Relaxed surfaces of Li11S16Sb3TaRb (P21)

Miller indices refer to the conventional cell with roughly a = 7.9 Å, b = 6.4 Å, c = 29.1 Å, beta = 94.0°. A slab's termination, or an adsorbate's site, needn't be the most stable one. Unless it was free, the lattice is the bulk crystal's, which may come from another functional.

A (001) slab (22 Li, 2 Rb, 32 S, 6 Sb and 2 Ta atoms), relaxed in r2SCAN+rVV10:
64
Lattice="6.4001 0 0 0 7.9036 0 0 0 43.4724" pbc="T T F"
Rb 4.607 0.103 8.048
S 1.499 7.766 8.994
S 1.676 4.03 9.05
Li 3.838 3.993 10.006
Ta 0.987 5.892 10.174
S 5.126 5.906 10.332
Li 1.112 1.94 10.381
S 5.037 2.028 10.542
S 1.859 5.916 12.298
Li 4.297 5.957 12.622
S 1.924 1.967 12.711
Sb 4.274 1.954 12.738
Li 1.09 4.028 13.673
Li 1.119 7.808 13.673
S 5.066 0.045 13.838
S 5.033 3.89 13.829
S 1.823 4.015 16.02
S 1.828 7.834 16.022
Li 4.259 0.026 16.133
Li 4.256 3.924 16.125
Sb 1.056 5.924 17.142
S 5.109 5.926 17.118
Li 1.108 1.974 17.244
S 5.052 1.977 17.307
S 1.857 5.926 19.342
Li 4.309 5.927 19.402
S 1.907 1.975 19.539
Sb 4.254 1.975 19.506
Li 1.067 3.983 20.544
Li 1.068 7.87 20.543
S 5.033 0.063 20.616
S 5.033 3.888 20.617
Li 4.268 0.033 22.929
Li 4.268 3.921 22.929
S 1.833 4.016 22.856
S 1.833 7.841 22.856
S 5.107 5.929 23.933
Sb 1.054 5.928 23.966
Li 1.109 1.977 24.071
S 5.057 1.978 24.13
S 1.852 5.927 26.166
Li 4.308 5.93 26.229
Sb 4.256 1.979 26.33
S 1.909 1.977 26.355
Li 1.056 3.98 27.348
Li 1.059 7.877 27.34
S 5.028 0.069 27.45
S 5.023 3.888 27.453
S 1.833 4.014 29.644
S 1.866 7.858 29.635
Li 4.319 0.095 29.8
Li 4.29 3.876 29.799
Sb 1.073 5.95 30.734
S 5.124 5.936 30.762
Li 1.097 1.946 30.851
S 5.059 1.987 31.174
S 1.837 5.875 32.931
S 1.926 1.997 33.14
Li 4.312 5.963 33.092
Ta 4.187 2.011 33.298
Li 0.638 3.911 33.467
S 4.876 3.874 34.422
S 4.699 0.137 34.479
Rb 1.406 7.801 35.425

A (110) slab (66 Li, 6 Rb, 96 S, 18 Sb and 6 Ta atoms), relaxed in r2SCAN+rVV10 with the first 85 atoms held:
192
Lattice="10.1699 0 0 -1.5465 29.0697 0 0 0 30.9536" pbc="T T F"
S 7.912 5.864 12.338
Li 3.269 17.925 12.275
Li 8.426 20.107 12.414
S 2.836 8.05 12.468
Rb 3.276 13.938 12.467
S 7.988 12.738 12.582
Li 3.331 24.711 12.631
Li 8.41 26.854 12.718
Li 4.871 2.463 12.919
S 7.791 17.825 12.929
Li -0.221 4.606 13.007
S 2.814 20.18 13.065
Li 4.88 9.212 13.192
S 7.9 24.543 13.238
Li -0.146 11.393 13.347
S 2.821 26.975 13.346
S 9.452 2.289 13.535
S 4.371 4.72 13.644
Rb -0.504 15.361 13.587
S 9.441 9.083 13.836
Li 4.938 21.089 13.768
Li -0.174 23.54 13.802
S 4.412 11.435 14.037
S 4.496 16.537 14.037
Li 4.908 27.954 13.998
Li 1.37 1.258 14.102
Li 6.461 5.698 14.291
S -0.661 21.218 14.323
Li 1.378 8.085 14.437
Li 6.626 12.05 14.403
S 4.461 23.405 14.419
S -0.633 27.99 14.616
S 5.997 1.167 14.711
Ta 6.42 17.582 14.705
S 0.913 5.735 14.905
Sb 1.306 20.067 14.864
S 6.006 7.971 15.03
S 1.2 12.775 14.997
Sb 6.428 24.505 15.066
Sb 1.345 26.858 15.167
S 0.794 17.84 15.319
Sb 7.974 2.249 15.358
Sb 2.889 4.602 15.461
S 5.958 19.673 15.504
Sb 7.992 9.038 15.686
S 0.842 24.634 15.693
Ta 2.952 11.528 15.755
Li 2.971 17.071 15.779
S 5.924 26.677 15.779
S 2.389 2.376 15.987
S 7.471 4.42 16.072
S 7.577 16.303 16.196
Li 7.89 21.019 16.151
Li 2.847 23.408 16.248
S 2.355 9.38 16.262
S 7.56 11.216 16.396
Li 7.931 27.848 16.445
Li 4.395 1.152 16.547
Li 9.484 5.566 16.733
S 2.315 21.082 16.726
Li 4.323 8.015 16.828
S 7.43 23.32 16.824
S 2.342 27.888 17.022
S 8.972 1.064 17.118
Li -0.759 17.71 17.244
S 3.884 5.65 17.307
S 8.978 7.835 17.438
Rb 9.418 13.724 17.437
Li 4.398 19.892 17.383
S 3.961 12.524 17.551
Li -0.697 24.497 17.6
Li 4.382 26.64 17.687
Li 0.843 2.249 17.888
S 3.763 17.611 17.898
Li 5.921 4.392 17.976
S 8.957 19.966 18.034
Li 0.853 8.998 18.161
S 3.873 24.329 18.207
Li 5.996 11.179 18.316
S -1.207 26.761 18.315
S 5.424 2.074 18.504
S 0.343 4.506 18.613
Rb 5.639 15.147 18.556
Li 0.91 20.874 18.738
Li 5.969 23.326 18.771
S 1.168 17.604 7.696
S 1.293 23.82 8.217
Rb 3.766 15.86 8.311
S 6.651 27.223 8.261
S 3.115 2.487 8.47
S 8.19 4.899 8.586
Li -0.205 21.677 8.75
S 3.146 9.305 8.89
Li 8.27 2.54 8.982
S 8.42 11.992 9.045
Li 3.519 23.804 9.044
S 3.379 21.415 9.217
Li 8.643 27.917 9.234
Li 8.386 9.641 9.301
S 8.488 16.203 9.449
Li 0.014 5.733 9.534
S 3.269 28.084 9.588
Li 4.763 1.364 9.738
Ta 0.211 17.518 9.675
S 8.373 23.223 9.749
Li 3.439 11.464 9.834
S 9.989 1.188 9.855
S 4.802 5.819 9.932
Sb 5.317 20.337 9.936
S 5.14 13.099 10.045
Li 9.303 14.07 9.957
S -0.242 8.078 10.13
Li 4.8 8.141 10.133
Sb 5.305 27.095 10.109
Sb 0.151 24.415 10.163
Sb 1.798 2.39 10.318
S -0.248 19.698 10.348
S 4.806 18.077 10.354
Sb 6.831 4.87 10.484
Sb 1.729 9.21 10.729
Ta 6.934 11.891 10.726
S 4.777 24.863 10.708
S -0.221 26.662 10.763
S 6.519 2.56 10.927
Li 6.949 17.25 10.852
S 6.501 9.639 11.032
S 1.237 4.547 11.121
S 1.617 16.358 11.098
Li 1.696 21.102 11.14
S 1.369 11.45 11.28
Li 6.707 23.658 11.363
Li 1.747 27.942 11.417
Li 8.425 1.207 11.704
Li 3.239 5.674 11.77
S 6.33 21.294 11.836
S 1.338 23.408 11.941
Li 8.316 8.167 11.978
S 2.873 1.249 12.096
S 6.328 28.002 12.06
S 5.308 8.819 18.845
Li 0.935 27.621 18.893
S 0.474 11.224 18.996
S 0.48 16.28 19.049
Li 7.587 1.263 19.136
Li 2.46 5.4 19.18
S 5.455 21.042 19.291
Li 7.487 8.022 19.414
S 0.43 23.173 19.436
S 5.582 27.956 19.489
S 1.901 0.874 19.631
Li 2.626 11.926 19.568
Ta 2.373 17.365 19.671
S 7.112 5.653 19.769
S 7.238 12.583 19.854
Sb 7.473 19.978 19.878
S 1.862 7.652 19.961
Sb 2.468 24.221 20.079
Sb 7.506 26.792 20.163
Sb 3.908 1.963 20.314
Sb 9.062 4.542 20.477
S 7.29 17.75 20.518
Ta 9.027 11.364 20.623
S 1.608 19.372 20.581
Sb 3.851 8.745 20.704
Li -0.472 17.753 20.684
S 6.79 24.636 20.758
S 2.094 26.425 20.785
Li 8.749 23.449 20.886
S 3.57 4.163 21.025
Li 3.783 20.455 21.032
S 8.369 2.413 21.133
Li 0.051 1.043 21.227
S 3.508 16.18 21.186
Li 4.031 27.768 21.245
S 8.252 9.291 21.288
Li 5.551 5.444 21.52
Li -0.044 7.938 21.492
S 3.499 10.864 21.521
Li 0.862 21.535 21.488
S 8.36 21.236 21.673
Li 0.757 28.314 21.674
S 3.143 22.776 21.789
Li 5.206 17.816 21.935
Li 2.232 6.053 21.976
S 8.49 27.828 22.009
S 4.432 0.605 22.132
Li 5.778 22.025 22.108
S -0.187 5.645 22.313
S -0.435 12.392 22.439
S 4.407 7.317 22.471
S 5.12 19.931 22.835
Rb 6.363 11.433 23.063

A (110) slab (66 Li, 6 Rb, 96 S, 18 Sb and 6 Ta atoms), relaxed in r2SCAN+rVV10 with the first 85 atoms held:
192
Lattice="10.1699 0 0 -1.5465 29.0697 0 0 0 30.9536" pbc="T T F"
S 7.912 5.864 12.338
Li 3.269 17.925 12.275
Li 8.426 20.107 12.414
S 2.836 8.05 12.468
Rb 3.276 13.938 12.467
S 7.988 12.738 12.582
Li 3.331 24.711 12.631
Li 8.41 26.854 12.718
Li 4.871 2.463 12.919
S 7.791 17.825 12.929
Li -0.221 4.606 13.007
S 2.814 20.18 13.065
Li 4.88 9.212 13.192
S 7.9 24.543 13.238
Li -0.146 11.393 13.347
S 2.821 26.975 13.346
S 9.452 2.289 13.535
S 4.371 4.72 13.644
Rb -0.504 15.361 13.587
S 9.441 9.083 13.836
Li 4.938 21.089 13.768
Li -0.174 23.54 13.802
S 4.412 11.435 14.037
S 4.496 16.537 14.037
Li 4.908 27.954 13.998
Li 1.37 1.258 14.102
Li 6.461 5.698 14.291
S -0.661 21.218 14.323
Li 1.378 8.085 14.437
Li 6.626 12.05 14.403
S 4.461 23.405 14.419
S -0.633 27.99 14.616
S 5.997 1.167 14.711
Ta 6.42 17.582 14.705
S 0.913 5.735 14.905
Sb 1.306 20.067 14.864
S 6.006 7.971 15.03
S 1.2 12.775 14.997
Sb 6.428 24.505 15.066
Sb 1.345 26.858 15.167
S 0.794 17.84 15.319
Sb 7.974 2.249 15.358
Sb 2.889 4.602 15.461
S 5.958 19.673 15.504
Sb 7.992 9.038 15.686
S 0.842 24.634 15.693
Ta 2.952 11.528 15.755
Li 2.971 17.071 15.779
S 5.924 26.677 15.779
S 2.389 2.376 15.987
S 7.471 4.42 16.072
S 7.577 16.303 16.196
Li 7.89 21.019 16.151
Li 2.847 23.408 16.248
S 2.355 9.38 16.262
S 7.56 11.216 16.396
Li 7.931 27.848 16.445
Li 4.395 1.152 16.547
Li 9.484 5.566 16.733
S 2.315 21.082 16.726
Li 4.323 8.015 16.828
S 7.43 23.32 16.824
S 2.342 27.888 17.022
S 8.972 1.064 17.118
Li -0.759 17.71 17.244
S 3.884 5.65 17.307
S 8.978 7.835 17.438
Rb 9.418 13.724 17.437
Li 4.398 19.892 17.383
S 3.961 12.524 17.551
Li -0.697 24.497 17.6
Li 4.382 26.64 17.687
Li 0.843 2.249 17.888
S 3.763 17.611 17.898
Li 5.921 4.392 17.976
S 8.957 19.966 18.034
Li 0.853 8.998 18.161
S 3.873 24.329 18.207
Li 5.996 11.179 18.316
S -1.207 26.761 18.315
S 5.424 2.074 18.504
S 0.343 4.506 18.613
Rb 5.639 15.147 18.556
Li 0.91 20.874 18.738
Li 5.969 23.326 18.771
S 1.182 17.796 7.611
Rb 3.717 15.906 8.228
S 1.301 23.866 8.212
S 6.658 27.191 8.271
S 3.117 2.494 8.474
S 8.209 4.904 8.584
Li -0.163 21.669 8.762
S 3.22 9.363 8.856
Li 8.271 2.553 8.981
S 8.569 12.308 9.042
S 8.341 16.475 9.126
Li 3.512 23.767 9.068
S 3.365 21.381 9.226
Li 8.642 27.935 9.24
Li 8.704 9.939 9.312
Li 0.028 5.757 9.538
Ta 0.135 17.594 9.534
S 3.28 28.077 9.586
Li 4.754 1.362 9.748
S 8.387 23.216 9.747
Li 5.07 8.228 9.798
Li 3.491 11.519 9.831
Li -0.619 14.541 9.826
S 9.985 1.204 9.862
S 4.836 5.897 9.935
Sb 5.313 20.287 9.907
S 5.167 13.196 10.013
S -0.17 8.121 10.051
Sb 5.307 27.077 10.122
Sb 0.153 24.428 10.158
Sb 1.798 2.404 10.321
S 4.75 18.035 10.382
S -0.196 19.724 10.408
Sb 6.84 4.887 10.473
Ta 7.016 12.03 10.641
Sb 1.813 9.211 10.703
S 4.789 24.847 10.716
S 6.656 9.752 10.845
Li 6.923 17.247 10.83
S -0.227 26.674 10.766
S 6.506 2.579 10.917
S 1.345 16.091 10.85
S 1.254 4.561 11.129
Li 1.728 21.132 11.146
S 1.402 11.433 11.265
Li 6.714 23.613 11.369
Li 1.745 27.941 11.415
Li 8.41 1.222 11.702
Li 3.265 5.713 11.76
S 6.311 21.253 11.823
Li 8.367 8.183 11.902
S 1.339 23.427 11.942
S 2.875 1.249 12.092
S 6.329 28.007 12.06
S 5.309 8.821 18.848
Li 0.936 27.62 18.893
S 0.472 11.224 19.008
Li 7.587 1.261 19.135
S 0.48 16.28 19.051
Li 2.462 5.396 19.177
S 5.455 21.042 19.293
Li 7.487 8.015 19.408
S 0.43 23.172 19.438
S 5.582 27.955 19.491
S 1.901 0.873 19.631
Li 2.633 11.922 19.557
Ta 2.375 17.365 19.671
S 7.112 5.65 19.773
S 7.239 12.58 19.869
Sb 7.473 19.978 19.878
S 1.862 7.648 19.959
Sb 2.469 24.221 20.079
Sb 7.506 26.791 20.163
Sb 3.909 1.961 20.313
Sb 9.062 4.538 20.477
S 7.291 17.75 20.517
Ta 9.026 11.358 20.632
S 1.609 19.372 20.582
Sb 3.849 8.743 20.704
Li -0.47 17.761 20.679
S 6.79 24.635 20.758
S 2.094 26.424 20.787
Li 8.749 23.449 20.888
S 3.569 4.162 21.025
Li 3.782 20.456 21.033
S 8.368 2.41 21.133
Li 0.051 1.041 21.227
S 3.51 16.18 21.186
Li 4.031 27.767 21.246
S 8.252 9.285 21.29
Li 5.549 5.442 21.521
Li -0.043 7.927 21.484
S 3.491 10.863 21.519
Li 0.862 21.536 21.487
S 8.361 21.235 21.674
Li 0.757 28.313 21.673
S 3.144 22.777 21.79
Li 5.208 17.816 21.932
Li 2.231 6.048 21.976
S 8.491 27.826 22.01
S 4.432 0.605 22.133
Li 5.774 22.029 22.105
S -0.187 5.642 22.314
S 4.406 7.319 22.474
S -0.442 12.383 22.456
S 5.123 19.931 22.835
Rb 6.345 11.409 23.065

A (103) slab (44 Li, 4 Rb, 64 S, 12 Sb and 4 Ta atoms), relaxed in r2SCAN+rVV10 with the first 70 atoms held:
128
Lattice="6.4001 0 0 0 38.7815 0 0 0 30.7311" pbc="T T F"
S 1.823 32.532 12.244
S 5.026 26.488 12.314
Li 1.06 26.596 12.34
Li 4.254 32.523 12.37
Li 4.293 14.353 12.453
S 1.84 14.562 12.507
Rb 4.569 4.993 12.741
Ta 1.006 2.05 12.835
S 4.678 8.394 12.776
S 5.156 1.887 12.902
S 1.847 28.783 13
Li 4.3 28.75 13.032
Li 1.1 22.624 13.176
S 5.047 22.592 13.208
S 1.956 10.706 13.307
S 1.478 4.198 13.432
Ta 4.206 10.543 13.374
Rb 1.369 7.6 13.468
S 5.041 36.812 13.702
Li 1.054 18.851 13.838
Li 1.093 37.021 13.755
Li 4.26 24.778 13.869
S 1.826 24.886 13.894
S 5.023 18.843 13.964
S 1.847 0.517 14.307
Li 4.28 0.268 14.478
S 5.114 15.021 14.624
S 5.046 32.936 14.608
Li 1.101 32.981 14.577
Sb 1.064 15.02 14.676
S 1.902 20.916 14.696
Sb 4.249 20.942 14.665
Li 0.826 11.516 15.172
Li 1.062 29.175 15.253
Li 4.257 35.12 15.265
S 1.821 35.251 15.289
S 1.843 17.123 15.352
S 5.026 29.19 15.365
S 4.932 10.99 15.497
Li 4.288 17.102 15.509
Li 1.09 4.468 15.926
S 5.014 4.429 15.952
S 5.101 25.354 16.037
Sb 1.048 25.324 16.062
S 1.901 31.258 16.09
Sb 4.248 31.288 16.065
S 1.814 13.402 16.175
Li 4.29 13.363 16.201
Li 1.088 0.729 16.618
S 1.732 6.84 16.63
S 5.043 0.708 16.775
S 5.021 21.361 16.838
S 1.826 27.422 16.762
Li 1.057 21.492 16.862
Li 4.262 27.437 16.875
Li 4.027 6.315 16.955
S 5.102 35.696 17.431
S 1.914 2.809 17.504
Sb 4.264 2.811 17.452
S 1.846 23.676 17.52
Sb 1.049 35.67 17.463
Li 1.079 17.563 17.649
Li 4.301 23.631 17.551
S 5.047 17.314 17.82
S 5.026 31.726 18.233
S 1.823 37.769 18.163
Li 1.06 31.834 18.258
Li 4.254 37.761 18.289
Li 4.293 19.591 18.372
S 1.84 19.8 18.426
S 1.649 19.831 7.892
Li 3.966 19.985 8.074
S 4.99 27.598 8.586
Li 0.941 27.851 9.038
S 4.983 23.904 9.398
S 1.773 30.076 9.354
Li 4.128 29.603 9.534
Li 0.962 23.857 9.592
S 4.963 37.911 9.962
Sb 1.042 20.029 10.112
S 5.061 20.076 10.118
S 1.913 25.968 10.143
Sb 4.283 25.997 10.126
Li 0.895 38.226 10.457
S 1.741 1.677 10.714
S 4.943 34.226 10.789
S 1.828 22.107 10.929
Li 4.261 22.2 10.949
Li 0.912 34.28 10.93
Li 4.013 1.011 11.026
S 1.698 18.276 11.496
Sb 1.048 30.437 11.538
S 5.096 30.453 11.519
Sb 4.275 36.322 11.521
S 1.903 36.349 11.56
Li 4.025 18.738 11.786
S 5.006 12.07 11.873
Li 0.949 12.404 12.036
Rb 4.557 10.236 18.635
Li 4.113 33.88 18.587
Ta 1.007 7.361 18.745
S 4.662 13.602 18.668
S 5.14 7.147 18.834
Li 0.824 27.525 18.939
S 1.765 34.055 18.999
S 1.432 9.529 19.21
S 4.9 27.991 19.224
Ta 4.219 15.755 19.278
S 1.968 15.977 19.289
Li 0.915 3.888 19.389
Rb 1.359 12.858 19.408
S 5.006 3.185 19.637
Li 1.057 24.089 19.769
S 5.026 24.16 19.796
Li 4.152 5.385 20.073
S 1.84 5.916 20.299
Sb 1.085 20.3 20.608
S 5.114 20.278 20.571
S 1.862 26.204 20.612
Sb 4.243 26.24 20.612
Li 4.152 22.396 21.11
Li 0.828 16.832 21.158
S 1.774 22.397 21.326
S 4.969 16.127 21.393
Li 4.099 18.367 21.629
S 1.782 18.729 22.182
Li 0.767 26.274 22.657
S 4.851 26.44 22.83

A (103) slab (66 Li, 6 Rb, 96 S, 18 Sb and 6 Ta atoms), relaxed in r2SCAN+rVV10 with the first 71 atoms held:
192
Lattice="6.4001 0 0 0 38.7815 0 0 0 36.65" pbc="T T F"
Li 1.062 29.175 15.253
Li 4.257 35.12 15.265
S 1.821 35.251 15.289
S 1.843 17.123 15.352
S 5.026 29.19 15.365
S 4.932 10.99 15.497
Li 4.288 17.102 15.509
Li 1.09 4.468 15.926
S 5.014 4.429 15.952
S 5.101 25.354 16.037
Sb 1.048 25.324 16.062
S 1.901 31.258 16.09
Sb 4.248 31.288 16.065
S 1.814 13.402 16.175
Li 4.29 13.363 16.201
Li 1.088 0.729 16.618
S 1.732 6.84 16.63
S 5.043 0.708 16.775
S 5.021 21.361 16.838
S 1.826 27.422 16.762
Li 1.057 21.492 16.862
Li 4.262 27.437 16.875
Li 4.027 6.315 16.955
S 5.102 35.696 17.431
S 1.914 2.809 17.504
Sb 4.264 2.811 17.452
S 1.846 23.676 17.52
Sb 1.049 35.67 17.463
Li 1.079 17.563 17.649
Li 4.301 23.631 17.551
S 5.047 17.314 17.82
S 5.026 31.726 18.233
S 1.823 37.769 18.163
Li 1.06 31.834 18.258
Li 4.254 37.761 18.289
Li 4.293 19.591 18.372
S 1.84 19.8 18.426
Rb 4.569 10.231 18.66
S 4.678 13.632 18.695
S 5.156 7.124 18.82
Ta 1.006 7.288 18.753
S 1.847 34.02 18.919
Li 4.3 33.988 18.951
S 5.047 27.829 19.127
Li 1.1 27.862 19.095
S 1.956 15.944 19.226
Ta 4.206 15.781 19.293
S 1.478 9.436 19.351
Rb 1.369 12.837 19.387
S 5.041 3.268 19.62
Li 1.093 3.478 19.674
Li 1.054 24.089 19.757
Li 4.26 30.016 19.788
S 1.826 30.124 19.813
S 5.023 24.08 19.883
S 1.847 5.754 20.226
Li 4.28 5.505 20.397
S 5.114 20.259 20.542
Li 1.101 38.218 20.495
S 5.046 38.173 20.526
Sb 1.064 20.258 20.594
S 1.902 26.154 20.615
Sb 4.249 26.18 20.583
Li 0.826 16.753 21.091
Li 4.257 1.576 21.184
S 1.821 1.707 21.208
Li 1.062 34.413 21.172
S 1.843 22.361 21.271
S 5.026 34.428 21.284
S 4.932 16.228 21.416
Li 4.288 22.339 21.428
S 1.668 20.094 7.866
Li 3.99 20.22 8.068
S 4.981 27.59 8.54
Li 0.928 27.859 9.009
S 4.978 23.865 9.347
S 1.771 30.081 9.375
Li 0.965 23.81 9.588
Li 4.122 29.569 9.555
S 4.975 37.884 9.912
Sb 1.063 20.105 10.095
S 5.083 20.087 10.118
S 1.903 25.948 10.06
Sb 4.273 25.964 10.053
Li 0.89 38.244 10.471
S 1.773 1.701 10.731
S 4.957 34.206 10.761
Li 4.028 0.983 10.962
S 1.82 22.139 11.034
Li 4.258 22.203 10.965
Li 0.933 34.22 10.974
S 1.747 18.268 11.356
S 5.088 30.432 11.541
S 1.906 36.33 11.521
Sb 4.279 36.303 11.478
Sb 1.04 30.4 11.564
S 5.033 11.86 11.821
Li 4.085 18.671 11.754
Li 0.94 12.418 12.091
S 5.018 26.454 12.237
Li 1.063 26.511 12.276
S 1.825 32.475 12.326
Li 4.261 32.533 12.349
S 1.832 14.617 12.482
Rb 4.562 4.946 12.706
S 5.175 1.842 12.827
Ta 1.026 2.06 12.848
Li 4.116 13.871 12.762
S 4.627 8.261 12.958
S 1.821 28.713 12.992
Li 4.285 28.702 13.044
S 5.03 22.587 13.227
S 1.937 10.654 13.326
Li 1.069 22.57 13.299
Ta 4.204 10.437 13.395
S 1.47 4.212 13.469
Rb 1.359 7.559 13.459
Li 1.107 18.756 13.664
S 5.033 36.803 13.657
Li 1.095 36.985 13.727
Li 4.264 24.788 13.854
S 1.824 24.852 13.901
S 5.045 18.847 13.965
S 1.85 0.489 14.295
Li 4.293 0.265 14.459
S 5.122 15.025 14.601
S 5.039 32.936 14.605
Li 1.083 32.982 14.621
Sb 1.082 15.018 14.656
S 1.897 20.8 14.721
Sb 4.239 20.933 14.677
Li 0.864 11.43 15.261
Li 1.112 9.693 21.806
S 5.038 9.724 21.866
S 5.097 30.711 21.928
Sb 1.037 30.571 21.967
S 1.91 36.488 22.015
Sb 4.267 36.52 21.998
S 1.805 18.644 22.105
Li 4.275 18.585 22.082
S 1.758 12.025 22.503
Li 1.109 5.978 22.554
S 5.06 6.022 22.658
Li 4.104 11.716 22.727
S 5.023 26.644 22.747
S 1.847 32.657 22.676
Li 1.065 26.72 22.795
Li 4.311 32.771 22.965
Li 4.269 28.933 23.345
Sb 1.094 2.189 23.402
S 5.121 2.204 23.381
S 1.921 8.077 23.424
Sb 4.274 8.114 23.371
S 1.828 28.922 23.422
Li 1.101 22.824 23.591
S 5.054 22.622 23.746
Li 4.159 4.287 24.006
Li 0.933 37.404 23.963
S 1.781 4.278 24.135
S 4.999 36.887 24.178
Li 4.317 24.915 24.331
S 1.85 25.069 24.414
Li 4.158 0.328 24.5
Ta 1.034 12.648 24.589
Rb 4.614 15.559 24.603
S 4.687 18.896 24.551
S 5.164 12.462 24.674
S 1.807 0.587 24.94
Li 0.88 32.824 24.881
S 1.481 14.829 24.98
Ta 4.242 21.042 25.189
S 1.989 21.253 25.224
Li 0.925 9.206 25.286
Rb 1.38 18.15 25.338
S 4.95 33.25 25.278
S 5.018 8.496 25.551
S 5.023 29.383 25.608
Li 1.056 29.338 25.671
Li 4.147 10.706 25.903
S 1.842 11.247 26.193
S 1.886 31.442 26.532
Sb 4.266 31.417 26.547
S 5.123 25.55 26.55
Sb 1.092 25.585 26.589
Li 4.167 27.689 27.025
Li 0.847 22.128 27.086
S 4.996 21.393 27.306
S 1.782 27.691 27.284
Li 4.105 23.628 27.58
S 1.794 24.004 28.153
Li 0.794 31.307 28.581
S 4.872 31.437 28.775

A (11-1) slab (66 Li, 6 Rb, 96 S, 18 Sb and 6 Ta atoms), relaxed in r2SCAN+rVV10 with the first 104 atoms held:
192
Lattice="10.1699 0 0 4.5957 29.2802 0 0 0 32.4582" pbc="T T F"
S 8.978 8.018 12.368
S 10.639 16.649 12.473
S 12.066 26.937 12.469
Li 4.395 1.28 12.625
S 3.884 5.842 12.611
Li 5.996 11.462 12.667
Sb 7.448 20.268 12.689
S 6.985 24.909 12.731
Li 11.023 9.286 12.884
Li 14.073 28.204 12.927
Ta 12.562 17.791 12.955
S 8.972 1.291 13.202
S 10.555 11.621 13.34
S 12.1 19.988 13.387
Li 5.921 4.716 13.483
S 5.414 9.268 13.541
S 6.937 18.15 13.516
Li 8.989 23.795 13.486
S 8.484 28.341 13.489
Li 2.598 12.289 13.596
Li 0.843 2.589 13.761
Li 3.862 21.424 13.796
S 10.513 4.937 14.092
S 7.342 13.104 14.058
Li 9.113 17.471 14.099
S 13.572 23.806 14.069
Li 7.52 8.387 14.302
S 5.424 2.521 14.397
S 8.457 21.584 14.352
Li 10.524 27.224 14.356
Li 2.433 6.01 14.564
S 3.549 16.785 14.641
Li 5.445 25.098 14.634
S 1.978 8.376 14.906
Ta 9.094 12.004 15.017
S 4.935 27.45 14.955
Li 7.512 1.602 15.131
S 7.055 6.151 15.163
Li 10.541 20.523 15.201
S 10.015 25.035 15.261
Sb 3.965 9.539 15.371
Li 5.383 18.349 15.435
Li 7.023 28.526 15.431
S 1.969 1.616 15.746
S 3.532 11.805 15.701
S 4.929 20.706 15.831
Sb 9.031 5.128 15.902
S 8.497 9.973 15.881
Li 12.111 24.142 15.987
S 11.652 28.666 16.034
S 9.905 18.362 16.097
Sb 3.946 2.792 16.2
Rb 5.39 14.453 16.301
Li 7.053 21.721 16.37
S 3.443 5.052 16.536
S 10.103 13.29 16.618
S 6.576 24.114 16.618
Li 10.465 8.724 16.67
S 8.531 3.024 16.799
Sb 13.629 27.644 16.769
S 11.623 21.942 16.895
Li 5.457 6.295 16.992
Sb 8.543 25.307 17.069
Rb 11.781 16.046 17.163
S 4.951 8.65 17.302
S 6.611 17.281 17.407
S 8.038 27.569 17.403
S 10.026 6.474 17.544
Li 0.367 1.912 17.558
Li 1.969 12.095 17.6
Sb 3.421 20.9 17.623
S 13.127 25.541 17.665
Li 6.995 9.919 17.817
Ta 8.534 18.424 17.889
Li 10.046 28.836 17.861
S 4.944 1.923 18.136
S 6.527 12.253 18.273
S 8.072 20.62 18.321
Li 1.894 5.348 18.417
S 13.079 18.782 18.45
Li 4.961 24.428 18.419
S 14.627 28.974 18.423
S 11.556 9.901 18.474
Li 8.741 12.921 18.529
Li 6.986 3.222 18.694
Li 10.004 22.057 18.73
S 6.486 5.569 19.025
S 3.315 13.736 18.992
Li 5.086 18.103 19.033
S 9.544 24.438 19.002
Li 3.493 9.019 19.236
S 1.396 3.154 19.33
S 4.43 22.217 19.286
Li 6.496 27.856 19.289
Li 8.575 6.642 19.497
S 9.692 17.417 19.575
Li 11.587 25.73 19.568
S 8.12 9.008 19.84
S 11.078 28.083 19.888
Ta 5.066 12.636 19.95
Li 3.484 2.234 20.064
S 3.028 6.783 20.096
Li 6.513 21.155 20.135
S 5.987 25.667 20.194
S 4.064 11.085 8.169
S 9.082 8.245 8.601
Li 4.011 8.884 8.986
S 4.076 4.381 9.108
S 11.095 12.463 9.21
S 9.137 2.013 9.369
Li 9.036 4.378 9.505
Li 5.622 11.81 9.721
Li 4.149 2.126 9.784
Ta 2.712 11.437 9.953
S 8.619 26.903 10.006
S 5.748 7.817 10.156
Li 10.712 7.924 10.23
S 10.897 5.584 10.316
S 13.782 24.386 10.331
Sb 7.847 8.857 10.426
Li 13.565 26.747 10.354
Li 5.621 5.524 10.492
S 5.891 0.879 10.778
Li 0.616 1.189 10.815
S 2.327 9.293 10.802
S 7.543 11.147 10.79
S 8.874 20.257 10.832
Li 8.576 24.707 10.783
Li 10.161 18.339 10.95
S 5.131 28.173 10.855
Sb 2.716 4.591 10.987
S 3.542 17.75 11.026
Sb 7.831 2.093 11.295
Li 3.627 20.035 11.321
Rb 9.36 13.79 11.423
S 7.433 4.422 11.507
S 3.997 12.633 11.493
Li 10.105 27.909 11.54
S 10.437 23.456 11.609
S 2.427 2.358 11.722
Sb 7.144 27.17 11.841
Li 4.149 8.18 11.942
S 5.476 21.318 11.916
Li 5.2 23.671 11.959
Sb 12.4 24.616 12.192
Li 9.361 5.689 12.25
Rb 5.509 15.427 12.307
Li 10.319 21.297 12.444
Sb 10.19 10.092 20.401
Li 11.399 19.038 20.404
Li 13.133 29.12 20.547
S 8.134 2.238 20.561
S 9.743 12.386 20.633
S 11.127 21.43 20.666
S 4.638 10.597 20.849
Sb 4.992 5.687 20.896
S 6.129 18.883 20.924
S 7.642 29.271 20.875
Li 7.538 11.799 21.118
Li 8.039 24.82 21.065
Sb 10.09 3.436 21.17
Li 6.256 8.865 21.402
S 9.57 5.684 21.477
S 6.183 13.834 21.503
Li 13.191 22.333 21.518
S 12.751 24.739 21.452
S 4.472 3.589 21.741
Sb 9.612 28.277 21.749
S 7.599 22.525 21.792
Li 1.387 6.945 21.851
S 12.764 17.905 22.055
Sb 4.538 25.929 22.058
Li 6.492 2.415 22.312
S 11.07 9.267 22.321
Rb 8.039 16.701 22.372
Sb 9.634 21.578 22.526
S 14.202 28.165 22.465
Li 1.4 0.277 22.611
S 5.905 6.927 22.595
Ta 4.596 18.844 22.629
S 9.105 26.208 22.683
S 0.798 2.552 23.096
Rb 3.523 14.992 23.079
Li 11.102 24.99 23.198
S 5.942 0.343 23.365
S 9.593 19.421 23.352
S 4.08 20.972 23.362
Li 5.864 22.654 23.508
Li 11.994 19.882 23.573
S 5.429 24.969 23.947
S 10.716 22.815 24.134
S 5.425 17.531 24.222
